Relaxed structures: P-4m2 AlInP2(001) [zincblende (100)] on I-4 Cu2ZnSnS4(001)

4 cells of AlInP2(001) on 2 of Cu2ZnSnS4(001), with [010] along [110]; the film is strained by −4.6% and −4.6% in the plane and +4.8% along its normal. The learned potential PET-MAD placed the film on the substrate, for up to three pairs of terminations. DFT then relaxed up to 6 Å on each side of the interface, with the rest of the substrate held and the rest of the film rigid, and the same atoms of each slab alone.

The interface (16 Al, 20 Cu, 16 In, 32 P, 40 S, 10 Sn and 10 Zn atoms), relaxed in r2SCAN+rVV10:
144
Lattice="5.3958 5.3958 0 -5.3958 5.3958 0 0 0 64" pbc="T T F"
Sn -2.011 4.812 6.541
Cu -0.123 2.827 7.46
S 1.45 4.235 7.659
S 3.944 6.588 7.66
S -1.204 6.821 7.742
S -4.053 4.078 7.761
Zn 2.673 2.724 8.831
Cu 0.039 0.102 8.932
Zn 2.616 7.963 8.916
Cu -0.026 5.345 8.993
S -1.45 4.073 10.347
S 4.023 4.155 10.277
S -3.949 6.685 10.331
S 1.371 6.588 10.366
Sn 0.007 2.693 11.673
Cu -2.689 5.389 11.715
Cu 2.738 5.356 11.709
Sn -0.009 8.102 11.657
S -3.968 4.091 13.107
S 1.427 4.091 13.107
S -1.427 6.701 13.107
S 3.968 6.701 13.107
Zn 0 0 14.407
Cu -2.698 2.698 14.407
Cu 2.698 2.698 14.407
Zn 0 5.396 14.407
S 1.305 1.427 15.707
S -1.305 3.968 15.707
S 1.305 6.823 15.707
S -1.305 9.364 15.707
Cu 0 2.698 17.099
Sn -2.698 5.396 17.099
Sn 2.698 5.396 17.099
Cu 0 8.094 17.099
S -1.27 1.393 18.491
S 1.27 4.003 18.491
S -1.27 6.789 18.491
S 1.27 9.399 18.491
Cu 0 0 19.791
Zn -2.698 2.698 19.791
Zn 2.698 2.698 19.791
Cu 0 5.396 19.791
S -1.393 4.125 21.091
S 4.003 4.125 21.091
S -4.003 6.666 21.091
S 1.393 6.666 21.091
Sn 0 2.698 22.484
Cu -2.698 5.396 22.484
Cu 2.698 5.396 22.484
Sn 0 8.094 22.484
S -3.968 4.091 23.876
S 1.427 4.091 23.876
S -1.427 6.701 23.876
S 3.968 6.701 23.876
Zn 0 0 25.176
Cu -2.698 2.698 25.176
Cu 2.698 2.698 25.176
Zn 0 5.396 25.176
S 1.305 1.427 26.476
S -1.305 3.968 26.476
S 1.305 6.823 26.476
S -1.305 9.364 26.476
Cu 0 2.698 27.852
Sn -2.698 5.396 27.863
Sn 2.698 5.396 27.87
Cu 0 8.094 27.873
S -1.268 1.413 29.245
S 1.265 3.987 29.245
S -1.27 6.776 29.265
S 1.267 9.416 29.264
Zn 2.748 2.757 30.55
Cu 0.04 5.409 30.55
Cu 5.356 5.389 30.551
Zn 2.645 8.041 30.55
S 1.312 1.336 31.847
S -1.316 4.068 31.846
S 1.233 6.826 31.862
S -1.24 9.373 31.862
In 2.693 5.401 33.212
Cu -0.004 8.1 33.311
Sn -0.003 2.702 33.421
In -2.7 5.4 33.58
P -1.193 6.911 34.785
P 1.186 9.288 34.785
P 1.376 4.094 34.921
P 4.011 6.708 34.921
Al -5.325 5.327 36.234
Al -0.08 5.475 36.234
Al -2.631 8.03 36.228
Al 2.622 8.167 36.228
P 1.349 1.354 37.593
P -1.36 4.054 37.594
P 4.034 4.061 37.6
P 1.353 6.74 37.6
In -0.006 2.704 39.209
In -2.704 5.402 39.217
In 2.693 5.4 39.224
In -0.005 8.098 39.211
P -1.353 1.353 40.834
P -4.051 4.05 40.834
P 1.345 4.05 40.834
P -1.353 6.748 40.834
Al 2.694 2.7 42.198
Al -0.004 5.397 42.198
Al 5.392 5.397 42.198
Al 2.694 8.095 42.198
P 1.341 1.354 43.56
P -1.357 4.052 43.56
P 4.039 4.052 43.56
P 1.341 6.75 43.56
In -0.006 2.704 45.178
In -2.704 5.402 45.178
In 2.692 5.402 45.178
In -0.006 8.1 45.178
P -1.353 1.353 46.794
P -4.051 4.05 46.794
P 1.345 4.05 46.794
P -1.353 6.748 46.794
Al 2.694 2.7 48.159
Al -0.004 5.397 48.159
Al 5.392 5.397 48.159
Al 2.694 8.095 48.159
P 1.341 1.354 49.521
P -1.357 4.052 49.521
P 4.039 4.052 49.521
P 1.341 6.75 49.521
In -0.006 2.704 51.139
In -2.704 5.402 51.139
In 2.692 5.402 51.139
In -0.006 8.1 51.139
P -1.277 1.373 52.762
P 1.272 4.031 52.76
P -1.277 6.769 52.762
P 1.272 9.426 52.76
Al -2.696 2.706 54.065
Al 2.7 2.706 54.065
Al 0.001 0.007 54.226
Al 0.001 5.403 54.226
P -1.92 4.566 55.478
P 3.476 4.566 55.478
P -3.484 6.244 55.467
P 1.912 6.244 55.467
In 2.305 2.887 57.49
In 2.305 8.283 57.49

The strained slab of P-4m2 AlInP2(001) [zincblende (100)] alone (16 Al, 16 In and 32 P atoms), relaxed in r2SCAN+rVV10:
64
Lattice="5.3958 5.3958 0 -5.3958 5.3958 0 0 0 38.4" pbc="T T F"
In -2.705 5.399 7.617
In 2.691 5.398 7.62
P -1.04 1.667 8.045
P 1.026 3.733 8.042
P -1.04 7.063 8.041
P 1.026 9.129 8.038
Al 2.692 2.7 9.473
Al -0.007 5.398 9.473
Al 5.39 5.396 9.473
Al 2.689 8.097 9.473
P -1.375 4.068 10.857
P 4.02 4.068 10.858
P -4.035 6.728 10.857
P 1.361 6.728 10.858
In -0.008 2.7 12.457
In -2.705 5.397 12.491
In 2.69 5.397 12.491
In -0.008 8.095 12.457
P 1.343 4.046 14.092
P -1.355 6.744 14.092
P 4.041 6.744 14.092
P 1.343 9.442 14.092
Al 2.692 2.696 15.457
Al -0.006 5.394 15.457
Al 5.39 5.394 15.457
Al 2.692 8.091 15.457
P 1.339 1.35 16.819
P -1.359 4.048 16.819
P 4.037 4.048 16.819
P 1.339 6.746 16.819
In -0.008 2.7 18.437
In -2.706 5.398 18.437
In 2.69 5.398 18.437
In -0.008 8.096 18.437
P 1.343 4.046 20.053
P -1.355 6.744 20.053
P 4.041 6.744 20.053
P 1.343 9.442 20.053
Al 2.692 2.696 21.417
Al -0.006 5.394 21.417
Al 5.39 5.394 21.417
Al 2.692 8.091 21.417
P 1.339 1.35 22.78
P -1.359 4.048 22.78
P 4.037 4.048 22.78
P 1.339 6.746 22.78
In -0.008 2.7 24.397
In -2.706 5.398 24.397
In 2.69 5.398 24.397
In -0.008 8.096 24.397
P -1.279 1.369 26.02
P 1.27 4.027 26.018
P -1.279 6.765 26.02
P 1.27 9.422 26.018
Al -2.697 2.702 27.324
Al 2.698 2.702 27.324
Al -0.001 0.003 27.485
Al -0.001 5.399 27.485
P -1.922 4.562 28.737
P 3.474 4.562 28.737
P -3.486 6.24 28.725
P 1.91 6.24 28.725
In 2.303 2.883 30.748
In 2.303 8.279 30.748

The interface (16 Al, 20 Cu, 16 In, 32 P, 40 S, 10 Sn and 10 Zn atoms), relaxed in r2SCAN+rVV10:
144
Lattice="5.3958 5.3958 0 -5.3958 5.3958 0 0 0 64" pbc="T T F"
Cu 2.668 2.717 6.689
Zn 0.033 10.752 6.861
S -1.291 3.991 7.249
S 1.276 6.786 7.244
S 1.306 1.464 7.644
S -1.312 9.31 7.64
Sn -2.445 5.202 8.836
Sn 2.458 5.595 8.827
Cu -0.228 2.874 8.861
Cu 0.237 7.917 8.858
S -1.304 1.371 10.232
S 1.247 4.002 10.23
S -1.238 6.794 10.236
S 1.303 9.428 10.229
Zn -2.701 2.701 11.539
Zn 2.698 2.699 11.51
Cu 5.391 5.397 11.522
Cu 0.001 5.392 11.553
S -1.393 4.125 12.829
S 4.003 4.125 12.829
S -4.003 6.666 12.829
S 1.393 6.666 12.829
Sn 0 2.698 14.222
Cu -2.698 5.396 14.222
Cu 2.698 5.396 14.222
Sn 0 8.094 14.222
S -3.968 4.091 15.614
S 1.427 4.091 15.614
S -1.427 6.701 15.614
S 3.968 6.701 15.614
Zn 0 0 16.914
Cu -2.698 2.698 16.914
Cu 2.698 2.698 16.914
Zn 0 5.396 16.914
S 1.305 1.427 18.214
S -1.305 3.968 18.214
S 1.305 6.823 18.214
S -1.305 9.364 18.214
Cu 0 2.698 19.606
Sn -2.698 5.396 19.606
Sn 2.698 5.396 19.606
Cu 0 8.094 19.606
S -1.27 1.393 20.998
S 1.27 4.003 20.998
S -1.27 6.789 20.998
S 1.27 9.399 20.998
Cu 0 0 22.298
Zn -2.698 2.698 22.298
Zn 2.698 2.698 22.298
Cu 0 5.396 22.298
S -1.393 4.125 23.598
S 4.003 4.125 23.598
S -4.003 6.666 23.598
S 1.393 6.666 23.598
Sn 0 2.698 24.991
Cu -2.698 5.396 24.991
Cu 2.698 5.396 24.991
Sn 0 8.094 24.991
S -3.968 4.091 26.383
S 1.427 4.091 26.383
S -1.427 6.701 26.383
S 3.968 6.701 26.383
Cu 2.697 2.697 27.682
Zn -0.001 5.395 27.686
Zn 5.395 5.395 27.684
Cu 2.697 8.093 27.677
S 1.291 1.442 28.98
S -1.316 3.968 28.982
S 1.311 6.825 28.982
S -1.296 9.352 28.98
Cu -0.007 2.695 30.381
Sn -2.681 5.425 30.377
Sn 2.674 5.367 30.377
Cu 0.001 8.097 30.381
S -1.372 1.487 31.759
S 1.172 4.054 31.78
S -1.181 6.741 31.78
S 1.362 9.309 31.759
In 2.692 2.699 33.3
Cu -0.006 5.397 33.268
In 5.39 5.397 33.305
Zn 2.692 8.096 33.549
P -1.268 4.105 34.578
P 1.255 6.691 34.578
P 1.348 1.347 34.842
P 4.034 4.053 34.842
Al -0.092 2.787 36.088
Al -2.596 5.302 36.074
Al 2.582 5.494 36.075
Al 0.079 8.009 36.088
P -4.039 4.045 37.443
P 4.025 6.751 37.443
P 1.338 4.054 37.452
P -1.352 6.742 37.452
In 2.691 2.7 39.061
In -0.007 5.398 39.073
In 5.389 5.398 39.053
In 2.691 8.096 39.073
P 1.343 1.35 40.683
P -1.355 4.048 40.683
P 4.041 4.047 40.683
P 1.343 6.745 40.683
Al -0.006 2.697 42.047
Al -2.704 5.395 42.047
Al 2.692 5.395 42.047
Al -0.006 8.092 42.047
P 1.339 4.049 43.41
P -1.359 6.747 43.41
P 4.037 6.747 43.41
P 1.339 9.445 43.41
In 2.69 2.701 45.028
In -0.008 5.399 45.028
In 5.388 5.399 45.028
In 2.69 8.097 45.028
P 1.343 1.35 46.644
P -1.355 4.048 46.644
P 4.041 4.047 46.644
P 1.343 6.745 46.644
Al -0.006 2.697 48.008
Al -2.704 5.395 48.008
Al 2.692 5.395 48.008
Al -0.006 8.092 48.008
P 1.339 4.049 49.37
P -1.359 6.747 49.37
P 4.037 6.747 49.37
P 1.339 9.445 49.37
In 2.69 2.701 50.988
In -0.008 5.399 50.988
In 5.388 5.399 50.988
In 2.69 8.097 50.988
P -1.428 4.028 52.609
P 3.968 4.028 52.609
P -3.977 6.766 52.611
P 1.419 6.766 52.611
Al 0 2.703 53.914
Al 0 8.099 53.914
Al -2.699 5.4 54.075
Al 2.697 5.4 54.075
P -0.788 0.845 55.316
P 0.776 4.563 55.328
P -0.788 6.241 55.316
P 0.776 9.959 55.328
In -0.395 2.884 57.339
In -0.395 8.28 57.339
